Relaxed structures from a DFT study of one Cr atom on free-standing monolayer 1H-MoSe2 with two neighbouring empty Se columns

They can include metastable forms and reference structures, such as a clean host or a free molecule. Learned potentials proposed many of the starting structures, and made any amorphous part.

A slab (CrMo27Se50), relaxed in r2SCAN+rVV10:
78
Lattice="14.8664 8.5831 0 -14.8664 8.5831 0 0 0 17" pbc="T T F"
Se 0.982 0.57 6.749
Se -9.028 10.017 6.735
Se -0.839 12.901 6.698
Se 0.786 4.112 6.778
Se -2.45 4.223 6.775
Se 4.104 4.165 6.803
Se -5.787 4.307 6.8
Se 7.478 4.334 6.783
Se -4.109 7.14 6.774
Se -0.8 7.106 6.788
Se 2.501 7.072 6.813
Se 5.816 7.145 6.797
Se -7.423 7.179 6.786
Se 9.185 7.228 6.809
Se 12.661 7.341 6.801
Se -5.729 10.043 6.77
Se -2.453 10.003 6.76
Se 0.871 10.006 6.805
Se 4.145 10.01 6.817
Se 7.455 10.048 6.803
Se 10.855 10.057 6.785
Se 2.528 12.911 6.771
Se 5.741 12.943 6.833
Se -4.057 12.954 6.796
Se -10.862 7.341 6.864
Mo 2.451 5.118 8.448
Mo -4.115 5.238 8.443
Mo -0.828 5.172 8.445
Mo 5.801 5.224 8.442
Mo 9.138 5.301 8.436
Mo -5.746 8.126 8.434
Mo -2.457 8.093 8.428
Mo 0.849 8.068 8.442
Mo -9.043 8.169 8.45
Mo -7.363 11.01 8.433
Mo -4.074 10.995 8.424
Mo -0.825 10.961 8.422
Mo 0.809 13.596 8.434
Mo -2.368 13.919 8.434
Mo 0.316 2.294 8.465
Mo -2.355 2.362 8.454
Mo -7.433 5.284 8.457
Mo 4.157 8.075 8.455
Mo 7.476 8.135 8.452
Mo 10.89 8.189 8.454
Mo 14.007 8.639 8.483
Mo -12.041 8.912 8.489
Mo -10.641 10.778 8.451
Mo 2.507 10.995 8.468
Mo 5.792 10.997 8.467
Mo 9.126 10.99 8.455
Mo 4.087 13.909 8.5
Cr 1.622 15.393 9.928
Se 0.789 4.145 10.123
Se -2.451 4.233 10.119
Se 4.106 4.168 10.093
Se -5.775 4.313 10.103
Se 7.484 4.329 10.089
Se -0.813 7.115 10.085
Se 2.492 7.071 10.083
Se 5.819 7.133 10.103
Se -7.396 7.192 10.105
Se -4.103 7.153 10.094
Se 9.183 7.213 10.084
Se 12.626 7.301 10.116
Se -5.72 10.049 10.088
Se -2.454 10.006 10.086
Se 0.832 9.996 10.083
Se 4.149 9.997 10.113
Se 7.466 10.038 10.113
Se 10.855 10.055 10.124
Se -4.056 12.941 10.065
Se -0.844 12.862 10.129
Se 5.774 12.93 10.117
Se -10.764 7.344 10.156
Se -9.006 10.037 10.15
Se 2.496 12.923 10.233
Se 0.958 0.652 10.302

A slab (CrMo27Se50, net moment 2 μB), relaxed in r2SCAN+rVV10:
78
Lattice="14.8664 8.5831 0 -14.8664 8.5831 0 0 0 17" pbc="T T F"
Se -9.076 10.036 6.649
Se 0.813 0.549 6.718
Se 0.793 4.104 6.733
Se -5.754 4.323 6.725
Se 4.158 4.332 6.66
Se 7.497 4.339 6.734
Se -2.417 4.375 6.664
Se 2.518 7.104 6.736
Se -10.947 7.24 6.696
Se -7.494 7.207 6.733
Se -4.119 7.204 6.7
Se -0.78 7.166 6.713
Se 5.871 7.199 6.725
Se -2.418 10.045 6.705
Se 0.886 10.01 6.712
Se 4.175 10.025 6.713
Se -5.743 10.058 6.703
Se 7.522 10.058 6.732
Se -4.019 12.928 6.731
Se -0.702 12.929 6.709
Se 2.467 12.933 6.706
Se 5.769 12.914 6.72
Se 9.259 7.23 6.775
Se 10.95 10.07 6.781
Se -2.199 15.806 6.757
Mo 0.123 2.36 8.402
Mo 4.331 2.514 8.361
Mo -2.304 2.625 8.408
Mo 2.523 5.157 8.373
Mo -7.439 5.278 8.363
Mo -4.113 5.314 8.366
Mo -0.797 5.267 8.384
Mo 5.812 5.289 8.371
Mo -12.733 7.691 8.383
Mo -2.444 8.137 8.362
Mo 0.868 8.106 8.368
Mo 4.185 8.116 8.372
Mo -9.201 8.2 8.359
Mo -5.776 8.156 8.355
Mo 7.535 8.154 8.39
Mo 10.956 8.156 8.437
Mo -7.412 10.971 8.36
Mo -4.069 10.997 8.364
Mo -0.753 10.978 8.37
Mo 2.52 10.981 8.371
Mo 5.819 10.993 8.375
Mo 9.169 11.013 8.391
Mo -5.68 13.87 8.384
Mo -2.32 13.855 8.389
Mo 0.879 13.914 8.392
Mo 4.089 13.885 8.37
Mo -0.394 16.31 8.438
Se 0.806 4.136 10.031
Se 7.486 4.322 10.008
Se -5.768 4.355 10.019
Se 2.516 7.107 10.005
Se -10.915 7.235 10.04
Se -7.492 7.215 9.981
Se -4.127 7.214 10.019
Se -0.784 7.184 10.028
Se 5.855 7.189 10.029
Se 9.216 7.202 10.036
Se -5.748 10.049 10.015
Se -2.423 10.038 10.024
Se 0.886 10.005 10.025
Se 4.171 10.024 10.03
Se 7.498 10.062 10.038
Se -4.033 12.895 10.024
Se 2.481 12.926 10.047
Se 5.774 12.921 10.015
Se 4.16 4.322 10.075
Se -2.441 4.418 10.092
Se -9.075 10.033 10.069
Se 10.898 10.098 10.101
Se -0.698 12.893 10.058
Se 1.005 0.616 10.154
Se -2.256 15.695 10.158
Cr -1.496 0.883 10.351

A slab (CrMo27Se50, net moment 2 μB), relaxed in r2SCAN+rVV10:
78
Lattice="14.8664 8.5831 0 -14.8664 8.5831 0 0 0 17" pbc="T T F"
Cr -1.466 0.86 6.655
Se 1.018 0.677 6.845
Se -2.324 15.701 6.804
Se 4.162 4.295 6.945
Se -2.443 4.412 6.896
Se -10.925 7.234 6.949
Se -9.096 10.038 6.947
Se 7.5 10.054 6.943
Se 10.925 10.08 6.859
Se -0.685 12.927 6.948
Se 2.502 12.906 6.937
Se 0.811 4.144 6.969
Se -5.761 4.357 6.957
Se 2.515 7.1 6.997
Se -7.496 7.221 7.002
Se -4.127 7.216 6.971
Se -0.784 7.186 6.967
Se 5.85 7.175 6.968
Se 9.196 7.19 6.951
Se -2.423 10.047 6.971
Se 0.881 10.013 6.969
Se 4.173 10.014 6.958
Se -5.754 10.051 6.983
Se -7.385 12.897 6.993
Se -4.031 12.896 6.978
Se 5.788 12.914 6.955
Mo 10.929 8.153 8.548
Mo -0.495 16.436 8.515
Mo 0.145 2.365 8.593
Mo -2.309 2.607 8.569
Mo 2.523 5.146 8.631
Mo -7.435 5.277 8.613
Mo -4.109 5.305 8.617
Mo -0.799 5.261 8.608
Mo 5.812 5.281 8.637
Mo -12.765 7.623 8.605
Mo -2.446 8.139 8.631
Mo 0.866 8.109 8.627
Mo 4.187 8.111 8.623
Mo 7.533 8.149 8.599
Mo -9.203 8.193 8.63
Mo -5.782 8.152 8.635
Mo -7.414 10.971 8.643
Mo -4.071 10.998 8.632
Mo -0.756 10.996 8.618
Mo 2.528 10.975 8.619
Mo 5.826 10.991 8.605
Mo 9.176 11.014 8.578
Mo -5.686 13.869 8.614
Mo -2.326 13.892 8.597
Mo 0.968 13.928 8.606
Mo 4.119 13.873 8.606
Mo 4.294 2.495 8.659
Se 9.248 7.229 10.222
Se 7.531 10.064 10.245
Se 10.939 10.075 10.193
Se -2.227 15.842 10.231
Se 0.851 0.541 10.261
Se 0.788 4.102 10.27
Se -5.755 4.316 10.251
Se 4.163 4.328 10.345
Se 7.5 4.334 10.27
Se -2.415 4.355 10.321
Se 2.517 7.105 10.261
Se -10.957 7.216 10.287
Se -7.499 7.2 10.256
Se -4.121 7.197 10.287
Se -0.783 7.166 10.28
Se 5.873 7.201 10.271
Se -9.08 10.027 10.345
Se 0.881 10.023 10.276
Se 4.184 10.025 10.275
Se -5.742 10.051 10.293
Se -2.415 10.052 10.288
Se -4.009 12.936 10.258
Se 2.507 12.923 10.294
Se 5.787 12.908 10.262
Se -0.683 12.965 10.267

A slab (CrMo27Se50, net moment 2 μB), relaxed in r2SCAN+rVV10:
78
Lattice="14.8664 8.5831 0 -14.8664 8.5831 0 0 0 17" pbc="T T F"
Se 1.027 0.651 6.645
Se 0.751 4.22 6.722
Se -2.434 4.33 6.729
Se -10.892 7.168 6.737
Se -0.704 12.938 6.748
Se 2.466 12.917 6.746
Se -2.183 15.803 6.681
Se 4.088 4.19 6.812
Se -5.762 4.3 6.777
Se 2.497 7.099 6.776
Se 5.835 7.138 6.775
Se -7.497 7.184 6.789
Se -4.143 7.189 6.766
Se -0.822 7.192 6.758
Se 9.236 7.202 6.776
Se -9.212 10.02 6.818
Se -5.792 10.049 6.777
Se 0.861 10.007 6.759
Se 4.167 9.999 6.762
Se 7.523 10.018 6.769
Se -2.453 10.057 6.761
Se 10.971 10.078 6.784
Se -7.401 12.889 6.779
Se -4.028 12.928 6.773
Se 5.786 12.873 6.77
Mo -0.315 16.361 8.261
Mo 0.293 2.418 8.361
Mo -2.234 2.53 8.439
Mo 2.458 5.168 8.428
Mo 5.787 5.222 8.424
Mo -7.439 5.251 8.425
Mo -4.122 5.28 8.421
Mo -0.833 5.288 8.419
Mo -12.641 7.748 8.398
Mo -9.199 8.12 8.438
Mo -5.804 8.137 8.424
Mo -2.473 8.149 8.418
Mo 0.845 8.104 8.418
Mo 4.162 8.085 8.418
Mo 7.525 8.112 8.416
Mo 10.981 8.156 8.389
Mo -7.464 10.976 8.427
Mo -4.097 11.011 8.421
Mo -0.773 10.992 8.416
Mo 2.504 10.966 8.413
Mo 5.828 10.954 8.417
Mo 9.187 10.973 8.427
Mo 4.1 13.832 8.416
Mo -5.698 13.862 8.413
Mo -2.312 13.9 8.406
Mo 0.889 13.95 8.408
Mo 3.999 2.319 8.497
Se 2.017 1.209 9.924
Se 9.257 7.208 10.035
Se -2.095 15.874 10.03
Se 0.747 4.21 10.075
Se 4.099 4.237 10.091
Se -5.761 4.3 10.072
Se -2.446 4.344 10.108
Se 7.474 4.314 10.066
Se -10.893 7.133 10.107
Se 2.493 7.108 10.064
Se 5.84 7.145 10.065
Se -7.487 7.175 10.068
Se -4.139 7.191 10.075
Se -0.82 7.193 10.079
Se -9.171 10.019 10.093
Se 0.864 10.011 10.07
Se 4.164 10.002 10.07
Se 7.517 10.013 10.071
Se 10.978 10.044 10.071
Se -5.783 10.051 10.072
Se -2.447 10.059 10.076
Se -4.022 12.943 10.054
Se -0.7 12.945 10.079
Se 2.459 12.911 10.079
Se 5.78 12.868 10.069
Cr -0.78 0.94 10.355
